Relaxed surfaces of Ba3InCrO6 (R-3c)

Miller indices refer to the conventional cell with roughly a = 10.2 Å, c = 11.6 Å. A slab's termination, or an adsorbate's site, needn't be the most stable one. Unless it was free, the lattice is the bulk crystal's, which may come from another functional.

A (11-20) slab (18 Ba, 6 Cr, 6 In and 36 O atoms), relaxed in r2SCAN:
66
Lattice="7.021 0 0 -0.8837 9.571 0 0 0 29.7743" pbc="T T F"
Ba 0.944 0.574 8.06
Ba 2.123 4.212 8.06
O 0.058 5.979 8.235
O 2.126 8.378 8.236
Ba 4.602 7.179 8.479
O 3.069 1.798 8.855
O -0.002 2.988 8.855
O 5.518 0.236 9.136
O 4.57 4.55 9.136
In 5.044 2.393 9.642
Cr 6.511 4.802 9.733
In 1.092 7.179 9.704
Cr 2.694 9.555 9.733
O 1.439 5.06 10.391
O 0.745 9.297 10.391
O 6.146 6.566 10.687
O 3.059 7.791 10.687
Ba 1.534 2.393 11.197
O 4.097 1.157 11.309
O 5.992 3.629 11.309
Ba 3.814 5.412 11.656
Ba 5.391 8.945 11.656
Ba 0.295 5.438 13.005
Ba 1.89 8.919 13.005
O 0.556 1.159 13.321
O 2.512 3.627 13.321
Ba 5.045 2.393 13.475
O 2.673 6.549 13.961
O -0.488 7.807 13.961
O 4.974 5.074 14.241
O 4.232 9.282 14.241
Cr 0 0 14.887
In 1.535 2.393 14.899
Cr 3.069 4.785 14.887
In 4.603 7.178 14.875
O 1.906 0.288 15.533
O 1.163 4.497 15.533
O 6.626 1.764 15.814
O 3.464 3.022 15.814
Ba 1.093 7.178 16.299
O 3.625 5.944 16.453
O 5.581 8.412 16.453
Ba 4.247 0.652 16.769
Ba 5.843 4.133 16.769
Ba 0.747 0.626 18.118
Ba 2.323 4.159 18.118
O 0.146 5.942 18.465
O 2.04 8.414 18.465
Ba 4.603 7.178 18.577
O 3.079 1.78 19.087
O -0.009 3.005 19.087
O 5.392 0.274 19.383
O 4.698 4.511 19.383
Cr 3.444 0.016 20.042
Cr -0.374 4.769 20.042
In 5.046 2.392 20.07
In 1.093 7.178 20.132
O 1.568 5.021 20.639
O 0.619 9.335 20.639
O 6.139 6.583 20.92
O 3.069 7.773 20.92
Ba 1.535 2.392 21.296
O 4.012 1.193 21.539
O 6.08 3.592 21.539
Ba 4.014 5.359 21.715
Ba 5.193 8.997 21.715

A (12-32) slab (24 Ba, 8 Cr, 8 In and 48 O atoms), relaxed in r2SCAN:
88
Lattice="9.6117 0 0 -0.6455 12.3964 0 0 0 27.3466" pbc="T T F"
In 6.835 3.092 8.109
O 7.693 4.996 8.108
O 5.119 2.073 8.245
Ba -0.292 6.943 8.241
O 8.8 2.414 8.257
Ba 1.639 1.884 8.553
O 1.062 4.759 8.727
Ba 4.554 12.023 8.93
O 0.038 11.829 9.126
O 6.833 10.992 9.215
Cr 8.977 4.028 9.452
Cr 8.506 10.132 9.497
O 0.799 9.123 9.63
O 7.669 8.358 9.691
Ba 3.104 8.053 9.874
Ba 6.355 6.091 10.139
O 7.183 3.394 10.256
O 3.771 5.461 10.344
Ba 8.374 0.781 10.423
O 3.118 0.649 10.612
In 1.297 11.089 10.631
O 0.539 3.02 10.733
O 9.079 5.603 10.689
In 1.662 4.965 10.773
Ba 4.69 2.852 10.941
O 3.425 10.448 10.853
O 8.754 10.547 11.34
O 5.924 0.337 11.387
Ba 6.075 9.932 11.556
O 2.07 6.892 11.921
O 4.901 7.63 11.929
Ba -0.403 7.894 11.913
Cr 3.51 12.121 12.094
Cr 3.85 5.96 12.286
O 2.714 4.294 12.588
O 5.646 5.085 12.619
Ba 8.081 3.926 12.683
Ba 1.594 1.827 12.822
O 1.715 11.471 12.78
O 8.524 1.093 13.11
O 4.271 1.344 13.293
Ba 2.932 9.018 13.451
In 6.4 0.688 13.561
O 4.611 11.211 13.565
In 6.081 6.914 13.786
O 7.224 8.787 13.781
Ba 8.903 10.98 13.896
O 8.21 6.258 14.054
O 3.957 6.509 14.237
Ba 1.275 5.775 14.524
O 0.509 8.527 14.567
O 6.835 2.517 14.727
Ba 4.4 3.676 14.664
O 0.155 3.308 14.758
Cr 8.632 1.642 15.061
Cr 8.326 7.877 15.252
O 0.799 0.71 15.426
Ba 2.627 12.105 15.433
O 6.935 12.369 15.417
Ba 5.76 10.066 15.791
O 6.557 7.265 15.959
O 3.082 9.452 16.006
Ba 7.791 4.75 16.405
O 8.411 9.55 16.493
In 1.207 2.637 16.574
O 2.331 4.582 16.614
O 3.402 1.999 16.658
O -0.248 6.953 16.734
In 0.927 8.909 16.716
Ba 4.107 6.821 16.923
O 8.71 2.141 17.002
O 5.298 4.207 17.09
Ba 6.126 1.511 17.207
Ba 8.732 11.945 17.473
O 1.425 10.876 17.716
O 4.166 11.64 17.656
Cr 3.33 9.866 17.849
Cr 3.504 3.574 17.895
O 5.002 9.007 18.132
O 2.186 8.169 18.22
Ba 7.281 7.975 18.416
O 1.807 2.843 18.62
Ba 1.23 5.718 18.793
Ba 3.161 0.659 19.105
O 3.681 5.188 19.09
O 7.362 5.529 19.102
O 4.788 2.606 19.238
In 5.646 4.51 19.238

A (11-23) slab (24 Ba, 8 Cr, 8 In and 48 O atoms, net moment 0.7 μB), relaxed in r2SCAN with the first 36 atoms held:
88
Lattice="7.021 0 0 0.4418 16.0837 0 0 0 28.4008" pbc="T T F"
O 3.461 7.987 11.978
Ba 0.307 0.168 12.065
Ba 5.045 10.38 12.065
O 4.675 4.166 12.329
Cr 6.579 3.463 12.416
Ba 2.32 5.439 12.355
Ba 3.817 1.487 12.476
O 1.462 2.759 12.502
Ba 5.831 6.757 12.766
Ba 1.534 12.629 12.766
O 3.119 15.022 12.853
In 5.045 13.948 13.177
O 2.519 10.198 13.3
O 1.165 7.82 13.468
O 6.187 2.051 13.823
Cr 3.069 8.349 13.939
O 6.029 12.078 13.886
O 7.129 4.621 13.992
O 6.971 14.648 14.054
O 4.973 8.879 14.409
O 3.618 6.501 14.578
In 1.092 2.751 14.7
O 3.019 1.677 15.024
Ba 4.603 4.069 15.111
Ba 0.307 9.941 15.111
O 4.675 13.939 15.375
Ba 2.32 15.212 15.401
Ba 3.817 11.26 15.522
O 1.462 12.533 15.548
Cr 6.579 13.236 15.462
Ba 5.389 0.447 15.812
Ba 1.092 6.319 15.812
O 2.677 8.711 15.899
In 4.603 7.637 16.223
O 2.077 3.887 16.345
O 0.723 1.509 16.514
O 0.363 0.611 8.151
O 0.549 11.307 8.26
In 2.106 15.358 8.769
O 3.867 2.898 8.942
O 3.911 14.346 8.879
Ba 4.962 0.723 8.97
Ba 2.827 11.717 9.13
Ba 0.933 6.598 9.172
Cr 7.08 10.005 9.427
O 5.196 10.479 9.404
Ba 4.273 8.004 9.463
O 1.944 9.079 9.504
Ba 1.421 2.714 9.554
Ba 6.188 13.038 9.564
O 3.208 5.644 9.875
In 4.842 4.173 10.183
O 2.526 0.413 10.375
O 1.591 14.037 10.371
O 6.654 8.264 10.667
O 6.878 4.903 10.791
O 6.06 2.263 10.91
Cr 3.541 14.635 10.937
O 0.526 10.881 11.059
O 5.405 15.17 11.346
O 4.072 12.801 11.502
In 1.542 9.046 11.682
O 5.633 5.75 16.791
Cr 2.582 2.042 16.938
O 6.154 11.856 16.875
O 7.136 14.417 17.033
O 6.553 8.339 17.143
O 3.127 0.131 17.516
O 4.528 2.608 17.48
In 1.059 12.513 17.674
O 3.236 11.348 18.036
Ba 6.981 3.639 18.317
Ba 4.726 13.903 18.258
Cr 6.113 6.649 18.409
O 4.243 7.526 18.356
O 0.983 6.204 18.472
Ba 1.955 8.674 18.493
Ba 3.334 4.972 18.779
O 2.22 2.289 18.995
Ba 5.479 10.093 18.959
Ba 1.221 15.889 19.007
In 4.036 1.304 19.087
O 2.2 13.523 19.213
O 0.846 11.091 19.298
O 5.624 5.33 19.588
O 5.397 0.009 19.651
Cr 2.588 11.674 19.753
O 3.691 10.795 20.707

A (11-23) slab (24 Ba, 8 Cr, 8 In and 48 O atoms, net moment 0.9 μB), relaxed in r2SCAN with the first 36 atoms held:
88
Lattice="7.021 0 0 0.4418 16.0837 0 0 0 28.4008" pbc="T T F"
O 3.461 7.987 11.978
Ba 0.307 0.168 12.065
Ba 5.045 10.38 12.065
O 4.675 4.166 12.329
Cr 6.579 3.463 12.416
Ba 2.32 5.439 12.355
Ba 3.817 1.487 12.476
O 1.462 2.759 12.502
Ba 5.831 6.757 12.766
Ba 1.534 12.629 12.766
O 3.119 15.022 12.853
In 5.045 13.948 13.177
O 2.519 10.198 13.3
O 1.165 7.82 13.468
O 6.187 2.051 13.823
Cr 3.069 8.349 13.939
O 6.029 12.078 13.886
O 7.129 4.621 13.992
O 6.971 14.648 14.054
O 4.973 8.879 14.409
O 3.618 6.501 14.578
In 1.092 2.751 14.7
O 3.019 1.677 15.024
Ba 4.603 4.069 15.111
Ba 0.307 9.941 15.111
O 4.675 13.939 15.375
Ba 2.32 15.212 15.401
Ba 3.817 11.26 15.522
O 1.462 12.533 15.548
Cr 6.579 13.236 15.462
Ba 5.389 0.447 15.812
Ba 1.092 6.319 15.812
O 2.677 8.711 15.899
In 4.603 7.637 16.223
O 2.077 3.887 16.345
O 0.723 1.509 16.514
O 0.356 0.599 8.152
O 0.546 11.311 8.264
In 2.104 15.355 8.773
O 3.908 14.343 8.883
Ba 4.958 0.725 8.975
O 3.851 2.888 8.971
Ba 2.825 11.714 9.13
Ba 0.921 6.589 9.177
Cr 7.077 10.005 9.431
O 5.194 10.48 9.408
Ba 4.269 7.998 9.456
O 1.939 9.082 9.505
Ba 1.411 2.717 9.554
Ba 6.186 13.037 9.562
O 3.197 5.647 9.88
In 4.847 4.186 10.173
O 2.522 0.407 10.38
O 1.591 14.033 10.376
O 6.65 8.268 10.672
O 6.893 4.9 10.825
O 6.063 2.26 10.914
Cr 3.54 14.633 10.938
O 0.526 10.883 11.064
O 5.405 15.168 11.351
O 4.072 12.8 11.51
In 1.541 9.043 11.678
O 5.63 5.756 16.8
Cr 2.582 2.044 16.935
O 6.153 11.854 16.886
O 7.139 14.415 17.041
O 6.555 8.345 17.152
O 3.128 0.132 17.52
O 4.528 2.613 17.482
In 1.052 12.511 17.672
O 3.239 11.336 18.042
Ba 6.98 3.645 18.316
Ba 4.738 13.915 18.26
Cr 6.113 6.655 18.416
O 4.245 7.539 18.364
O 0.984 6.206 18.475
Ba 1.947 8.671 18.473
Ba 3.336 4.975 18.776
O 2.218 2.291 18.999
Ba 5.486 10.101 18.966
Ba 1.224 15.903 19.003
In 4.037 1.31 19.087
O 2.206 13.523 19.21
O 0.861 11.088 19.31
O 5.401 0.016 19.647
O 5.624 5.336 19.594
Cr 2.6 11.703 19.741
O 3.752 10.96 20.736

A (21-34) slab (30 Ba, 10 Cr, 10 In and 60 O atoms), relaxed in r2SCAN:
110
Lattice="7.021 0 0 0.8837 22.6003 0 0 0 27.7303" pbc="T T F"
O 4.604 1.375 8.366
O 7.326 8.851 8.575
Ba 6.925 1.844 8.837
Ba 1.303 20.657 8.944
Ba 3.324 3.37 9.244
O 2.209 18.257 9.249
O 1.976 0.083 9.312
O 4.443 5.818 9.375
O 0.938 4.428 9.492
In 1.078 10.529 9.536
Ba 1.927 7.332 9.57
O 6.868 12.115 9.597
In 4.937 22.378 9.572
Cr 6.105 5.189 9.723
O 3.087 9.829 9.754
Cr 3.07 16.703 9.779
O 5.891 20.48 9.888
Ba 4.4 12.324 9.975
O 3.433 14.742 10.038
Ba 5.383 8.611 10.167
O 4.804 17.062 10.313
O 6.125 0.25 10.595
O 5.715 3.62 10.663
Ba 7.107 17.956 10.93
Ba 0.979 14.025 10.987
O 6.763 6.151 11.171
O 0.791 9.329 11.354
Ba 3.744 19.322 11.412
O 2.196 11.754 11.488
O 2.416 16.687 11.517
O 1.343 20.468 11.57
In 0.738 4.173 11.681
Cr 6.518 21.251 11.674
O 2.622 3.069 11.832
Cr 2.706 9.86 11.767
In 4.553 15.449 11.759
O 4.672 22.032 11.764
Ba 1.402 0.441 11.918
O 3.238 7.885 12.033
O 4.622 10.257 12.242
O 5.525 13.528 12.174
Ba 4.136 5.527 12.309
Ba 4.93 1.787 12.515
O 6.496 16.044 12.634
O 6.098 19.623 12.842
Ba 6.924 11.285 13.005
O 0.301 2.743 13.285
Ba 0.706 7.62 13.26
O 1.67 5.086 13.428
O 7.12 22.104 13.431
Ba 3.429 12.531 13.704
O 2.353 9.846 13.777
O 1.024 13.766 13.815
Cr 2.185 3.194 13.865
In 4.265 8.846 13.879
Cr 6.137 14.494 13.865
O 4.229 15.222 13.915
In 0.989 20.142 13.851
Ba 1.825 16.457 14.026
O 2.9 19.142 13.953
O 2.7 1.301 14.302
O 5.154 6.884 14.299
O 4.069 3.645 14.445
Ba 4.548 21.368 14.47
Ba 5.351 17.703 14.726
O 6.176 9.365 14.888
O 5.778 12.944 15.097
Ba 6.461 4.6 15.215
Ba 0.234 0.861 15.422
O 7.653 18.731 15.489
O 6.75 15.46 15.556
O 2.016 21.103 15.697
Ba 2.968 5.947 15.812
O 1.747 3.319 15.899
In 3.632 2.214 16.049
O 0.581 6.955 15.966
In 0.701 13.539 15.971
Cr 2.548 19.128 15.963
Cr 5.756 7.737 16.056
O 3.911 8.519 16.16
O 2.837 12.301 16.214
O 3.058 17.234 16.243
Ba 1.51 9.666 16.318
O 4.463 19.659 16.376
O 4.628 0.237 16.559
Ba 4.275 14.963 16.743
Ba 5.168 11.031 16.8
O 5.676 2.767 17.067
O 5.266 6.138 17.135
O 7.471 11.926 17.418
Ba 6.892 20.377 17.563
O 1.82 14.246 17.692
O 6.384 8.508 17.842
Ba 0.854 16.664 17.755
Cr 5.286 1.198 18.007
Cr 2.183 12.285 17.952
O 2.167 19.159 17.976
O 5.407 16.873 18.134
O 3.432 1.96 18.238
In 0.317 6.61 18.158
In 4.175 18.459 18.194
Ba 3.326 21.656 18.161
O 6.948 0.569 18.355
O 2.394 6.305 18.418
Ba 1.046 3.017 18.487
O 3.045 10.731 18.481
Ba 3.951 8.331 18.786
Ba 4.466 4.544 18.893
O 4.949 20.137 19.155
O 6.787 5.013 19.364

A (01-12) slab (18 Ba, 6 Cr, 6 In and 36 O atoms, net moment 1 μB), relaxed in r2SCAN with the first 28 atoms held:
66
Lattice="7.021 0 0 0 10.2368 0 0 0 30.7602" pbc="T T F"
Ba 0.307 1.869 12.171
Ba 3.817 3.25 12.171
O 0.108 6.693 12.685
O 3.618 8.662 12.685
O 2.677 0.929 13.289
O 6.187 4.19 13.289
In 4.603 0 13.918
In 1.092 5.118 13.918
Ba 4.603 6.499 13.918
Ba 1.092 8.856 13.918
O 6.529 0.929 14.547
O 3.019 4.19 14.547
O 2.077 6.693 15.151
O 5.588 8.662 15.151
Ba 1.878 1.869 15.665
Ba 5.389 3.25 15.665
O 4.233 0.646 16.019
O 0.723 4.473 16.019
Cr 6.137 0 16.311
Cr 2.627 5.118 16.311
O 4.531 5.764 16.603
O 1.02 9.591 16.603
Ba 6.886 6.987 16.957
Ba 3.375 8.368 16.957
O 6.687 1.575 17.471
O 3.177 3.544 17.471
O 2.235 6.047 18.075
O 5.745 9.308 18.075
O 3.734 4.063 8.382
O 0.165 1.321 8.638
Ba 4.781 1.54 8.96
Ba 1.328 3.533 9.055
In 1.569 10.133 9.143
In 5.128 5.094 9.304
O 6.943 6.008 9.732
O 3.572 9.359 9.832
O 2.542 1.589 10.426
O 5.997 3.53 10.483
Ba 2.223 7.034 10.787
Ba 5.766 8.43 10.837
O 4.635 5.874 11.237
O 1.182 9.523 11.252
Cr 3.086 0.011 11.531
Cr 6.592 5.124 11.573
O 4.977 0.65 11.829
O 1.443 4.502 11.788
Ba 4.173 1.395 18.689
Ba 0.663 3.721 18.691
In 4.181 5.155 18.695
In 0.671 10.199 18.693
O 6.11 6.11 19.373
O 2.6 9.244 19.374
O 1.666 1.592 19.857
O 5.177 3.526 19.856
Ba 1.471 6.926 20.447
Ba 4.982 8.429 20.446
O 3.828 5.746 20.773
O 0.32 9.609 20.773
Cr 2.145 0.266 21.112
Cr 5.656 4.852 21.112
O 3.987 0.547 21.271
O 0.478 4.569 21.271
Ba 6.276 1.722 21.973
Ba 2.766 3.397 21.974
O 1.631 1.113 22.576
O 5.142 4.003 22.576

A (21-34) slab (30 Ba, 10 Cr, 10 In and 60 O atoms), relaxed in r2SCAN:
110
Lattice="7.021 0 0 0.8837 22.6003 0 0 0 27.9057" pbc="T T F"
O 6.093 20.022 8.207
O 6.162 0.095 8.683
Ba 7.492 18.207 8.904
Ba 0.995 14.187 9.074
O 1.137 9.346 9.188
O 2.807 16.294 9.22
Ba 3.911 19.449 9.343
O 2.008 11.961 9.453
Cr 6.559 21.235 9.467
Ba 1.46 0.485 9.628
In 0.586 4.056 9.644
O 1.526 20.414 9.625
O 2.547 3.045 9.804
Cr 2.403 10.27 9.825
In 4.551 15.479 9.825
O 4.698 21.803 9.779
O 5.561 13.654 10.023
Ba 3.891 5.406 10.222
O 4.212 10.127 10.169
Ba 4.839 1.704 10.254
O 6.475 16.195 10.388
O 2.909 7.46 10.822
Ba 6.56 11.183 10.764
O 6.232 19.446 10.841
Ba 0.516 7.561 11.037
O 0.249 2.509 11.231
O 7.086 21.994 11.319
O 1.51 4.953 11.47
O 2.027 10.237 11.638
O 1.04 13.94 11.621
Ba 3.34 12.626 11.674
Cr 2.134 3.081 11.767
In 4.095 8.74 11.84
Cr 6.191 14.523 11.798
In 1.097 20.144 11.762
O 4.266 15.256 11.914
O 3.029 19.006 11.934
Ba 1.886 16.516 12.041
O 2.758 1.194 12.133
O 4.045 3.613 12.289
O 5.226 6.754 12.306
Ba 4.619 21.379 12.364
Ba 5.392 17.756 12.612
O 6.019 9.397 12.662
O 5.855 12.947 12.92
Ba 6.414 4.598 13.159
Ba 0.174 0.865 13.267
O 6.759 15.451 13.447
O 0.736 18.679 13.413
O 2.095 21.035 13.566
Ba 2.934 5.895 13.709
O 1.774 3.135 13.775
In 3.7 2.158 13.917
O 0.592 7.146 13.922
Cr 5.695 7.831 13.953
O 3.778 8.515 13.983
In 0.67 13.503 13.989
Cr 2.627 19.131 13.953
O 2.596 12.526 14.13
Ba 1.436 9.766 14.197
O 3.158 17.226 14.339
O 4.632 0.21 14.458
O 4.517 19.583 14.493
Ba 4.196 14.796 14.639
Ba 4.977 11.063 14.747
O 5.536 2.714 14.986
O 5.372 6.264 15.243
Ba 6.883 20.505 15.294
Ba 7.655 16.882 15.542
O 6.165 8.907 15.599
O 7.346 12.048 15.616
O 1.612 14.467 15.773
Ba 3.367 21.746 15.865
O 0.104 0.405 15.991
O 2.225 19.256 15.972
Cr 5.2 1.138 16.107
In 0.274 6.922 16.066
Cr 2.236 12.58 16.139
In 4.157 18.118 16.143
Ba 1.03 3.035 16.232
O 3.33 1.721 16.284
O 2.343 5.424 16.268
O 2.86 10.709 16.435
O 5.189 16.268 16.587
O 4.121 13.152 16.675
Ba 3.854 8.1 16.869
Ba 4.831 4.478 17.141
O 1.461 8.201 17.083
O 6.042 18.816 17.065
O 5.8 22.066 17.518
O 7.179 5.534 17.737
Ba 0.479 10.255 17.684
Ba 6.551 13.957 17.652
O 5.83 2.008 17.882
In 6.84 0.183 18.081
Cr 1.967 5.391 18.08
O 1.823 12.616 18.101
O 7.576 16.458 18.127
In 3.784 11.605 18.261
Ba 2.91 15.176 18.278
O 3.728 17.847 18.281
Cr 5.715 17.027 18.438
O 2.362 3.7 18.453
Ba 1.343 18.813 18.563
O 3.233 6.315 18.718
O 2.447 21.967 18.685
Ba 3.375 1.474 18.832
Ba 4.783 20.054 19.002
O 5.229 15.566 19.223
O 6.182 18.24 19.699

A (10-11) slab (12 Ba, 4 Cr, 4 In and 24 O atoms), relaxed in r2SCAN with the first 16 atoms held:
44
Lattice="7.021 0 0 -0.4418 7.0071 0 0 0 29.0143" pbc="T T F"
O 6.687 1.001 11.972
Cr 5.695 6.066 12.2
O 5.146 4.123 12.428
O 0.578 5.793 12.854
Ba 4.161 1.702 13.005
O 1.635 2.685 13.773
In 0.651 0.693 13.948
Ba 2.934 5.142 13.948
O 5.304 6.592 14.123
Ba 6.444 4.133 14.891
O 2.577 0.444 15.042
O 4.089 2.998 15.468
Cr 2.185 2.327 15.696
O 0.281 1.656 15.924
O 1.793 4.21 16.35
Ba 4.947 0.521 16.501
Ba -0.145 4.308 8.07
O 3.166 1.04 8.292
O 4.594 3.362 8.697
Cr 2.696 2.622 8.901
O 0.792 2.221 8.967
O 2.182 4.561 9.409
Ba 5.423 0.951 9.452
O 6.107 5.542 10.22
Ba 1.442 6.917 10.375
In 4.129 4.469 10.457
O 3.124 2.406 10.735
Ba 0.638 3.399 11.465
O 3.809 6.354 11.527
O 5.628 5.034 17.291
In 3.709 3.957 17.429
Ba 0.991 6.545 17.442
O 2.751 1.964 17.615
Ba 0.204 2.953 18.513
O 3.336 5.874 18.59
O 6.227 0.52 18.872
Cr 5.251 5.591 19.199
O 4.608 3.681 19.446
O 0.24 5.394 19.835
Ba 3.823 1.276 19.974
O 1.407 1.868 20.685
In 0.141 0.213 20.88
Ba 2.619 4.698 20.868
O 4.777 6.25 21.021

A (22-43) slab (30 Ba, 10 Cr, 10 In and 60 O atoms, net moment 2 μB), relaxed in r2SCAN with the first 44 atoms held:
110
Lattice="9.6117 0 0 4.1603 16.8719 0 0 0 27.1221" pbc="T T F"
Cr 8.321 15.111 11.612
In 10.885 9.728 12.142
Ba 7.747 11.82 12.226
O 6.528 14.36 12.204
O 3.4 9.068 12.25
O 2.045 5.285 12.495
O 12.022 11.614 12.485
Ba 1.596 0.22 12.63
O 4.942 6.05 12.615
Ba 9.217 6.38 12.63
O 8.759 9.213 12.569
Ba 8.069 2.311 12.714
O 2.733 2.641 12.729
Cr 3.838 4.345 12.672
Ba 6.079 8.471 12.714
O 5.63 3.406 12.849
O 12.688 16.35 12.776
O 9.425 13.948 12.859
O 5.307 11.203 13.14
Ba 4.089 13.743 13.118
O 8.436 16.495 13.094
In 10.562 15.835 13.202
Cr 3.515 10.452 13.733
In 6.079 5.07 14.263
Ba 2.941 7.161 14.347
O 11.334 9.701 14.325
O 8.205 4.409 14.371
O 6.851 0.627 14.616
O 7.216 6.956 14.606
O 9.748 1.391 14.736
O 3.953 4.554 14.69
Ba 4.412 1.721 14.751
Ba 1.273 3.813 14.835
Ba 10.562 12.433 14.751
Ba 7.424 14.525 14.835
Cr 12.804 16.559 14.793
O 7.883 11.692 14.896
O 11.699 14.855 14.85
O 4.619 9.29 14.98
O 4.984 15.619 14.97
Ba 8.895 9.085 15.239
O 3.63 11.837 15.215
O 10.113 6.545 15.261
In 5.756 11.177 15.323
O 5.101 1.195 8.114
In 6.818 2.222 8.101
O 8.791 1.564 8.155
Ba 1.615 0.992 8.363
O 7.676 4.112 8.39
Ba 9.345 15.56 8.419
O 8.668 8.917 8.488
Ba 11.363 9.745 8.469
Ba 7.785 11.596 8.513
O 11.631 14.586 8.498
O 4.852 15.415 8.58
Ba 9.241 6.062 8.729
O 12.367 11.928 8.704
Cr 3.703 13.663 8.68
O 5.598 12.721 8.785
In 6.405 8.355 8.886
O 1.034 3.808 8.977
O 4.299 8.666 9.143
Cr 8.954 2.983 9.575
In 6.081 14.435 9.994
O 8.226 13.697 10.086
Ba 12.521 16.486 10.059
O 7.156 2.215 10.268
O 6.94 10.007 10.329
O 7.262 16.293 10.329
O 9.788 10.672 10.45
Ba 6.314 4.819 10.548
O 7.512 7.286 10.515
Cr 8.693 9.003 10.472
Ba 4.451 11.018 10.465
Ba 3.209 6.891 10.617
O 10.475 8.038 10.642
Ba 10.871 13.108 10.597
O 3.897 13.853 10.576
O 0.512 1.788 10.721
O 3.761 4.171 10.701
Ba 4.675 1.513 10.918
In 1.644 3.667 11.02
O 9.023 4.361 11.033
O 10.073 15.869 11.015
Cr 8.295 5.765 15.848
In 1.192 0.506 16.437
O 6.458 5.034 16.427
O 7.917 16.553 16.353
Ba 7.775 2.599 16.624
O 2.524 2.174 16.693
Ba 3.962 14.049 16.707
Ba 2.484 9.866 16.829
O 6.939 10.191 16.827
Cr 8.144 11.829 16.767
O 6.219 12.907 16.751
O 12.909 16.761 16.808
O 9.835 10.92 16.874
Ba 10.409 15.958 16.95
O 9.455 4.597 17.023
Ba 6.056 7.838 16.961
O 9.003 13.578 16.953
Ba 4.074 4.283 17.28
O 2.735 7.104 17.35
O 8.464 7.185 17.279
O 5.124 1.954 17.415
In 10.414 6.441 17.367
Cr 3.736 0.783 17.838
O 2.053 0.012 18.286
Ba 7.327 14.603 18.585
O 8.78 16.587 18.9

A (10-14) slab (24 Ba, 8 Cr, 8 In and 48 O atoms), relaxed in r2SCAN with the first 34 atoms held:
88
Lattice="10.2368 0 0 0 12.4132 0 0 0 26.4596" pbc="T T F"
Ba 1.869 0.521 11.337
O 0.646 5.459 11.272
Ba 8.368 6.727 11.337
O 9.591 11.665 11.272
O 4.19 2.109 11.504
O 6.047 8.316 11.504
Cr 5.118 0.5 12.325
In 0 3.603 12.325
Ba 6.499 3.603 12.325
Cr 5.118 6.706 12.325
In 0 9.81 12.325
Ba 3.737 9.81 12.325
O 4.19 5.097 13.146
O 6.047 11.303 13.146
Ba 8.368 0.479 13.313
Ba 1.869 6.685 13.313
O 0.646 1.748 13.378
O 9.591 7.954 13.378
O 6.693 6.162 13.488
O 3.544 12.369 13.488
O 8.662 3.28 13.869
O 1.575 9.486 13.869
O 5.764 1.487 13.979
Ba 3.25 2.756 14.044
O 4.473 7.694 13.979
Ba 6.987 8.963 14.044
O 0.929 4.345 14.211
O 9.308 10.551 14.211
Cr 0 2.735 15.032
In 5.118 5.839 15.032
Ba 8.856 5.839 15.032
Cr 0 8.942 15.032
Ba 1.381 12.045 15.032
In 5.118 12.045 15.032
Ba 8.728 8.498 7.85
Ba 1.508 2.292 7.85
O 9.529 3.642 8.35
O 0.708 9.848 8.349
O 3.492 1.215 8.395
O 6.745 7.421 8.395
Ba 7.165 4.827 8.491
Ba 3.072 11.034 8.49
O 6.437 2.522 8.737
O 3.8 8.729 8.738
O 1.625 4.941 8.787
O 8.612 11.147 8.787
O 9.547 6.175 8.973
O 0.69 12.381 8.973
Cr 0.093 4.652 9.513
Cr 10.144 10.858 9.513
Ba 8.647 1.512 9.627
Ba 1.589 7.718 9.626
In 5.085 1.357 9.674
In 5.152 7.564 9.674
O 0.916 2.901 10.409
O 9.321 9.107 10.408
Ba 3.285 4.44 10.685
O 5.713 5.657 10.658
Ba 6.952 10.646 10.685
O 4.524 11.864 10.659
O 8.704 4.064 10.82
O 1.532 10.271 10.819
O 6.718 0.953 11.259
O 3.519 7.16 11.259
O 9.307 1.098 15.839
O 0.93 7.305 15.839
Ba 7.089 2.721 16.103
O 4.458 3.912 16.058
Ba 3.149 8.928 16.102
O 5.779 10.118 16.058
O 1.639 2.225 16.202
O 8.598 8.432 16.202
O 9.603 3.734 16.617
O 6.58 5.47 16.603
O 0.634 9.94 16.617
O 3.657 11.677 16.603
O 6.06 0.375 16.94
Ba 1.714 4.972 16.927
O 4.178 6.582 16.939
Ba 8.523 11.179 16.927
Cr 4.836 4.934 17.592
Cr 5.401 11.141 17.592
In 10.199 1.931 17.747
In 0.038 8.137 17.747
Ba 3.557 1.661 17.807
Ba 6.679 7.867 17.806
O 3.773 4.076 18.676
O 6.464 10.282 18.676
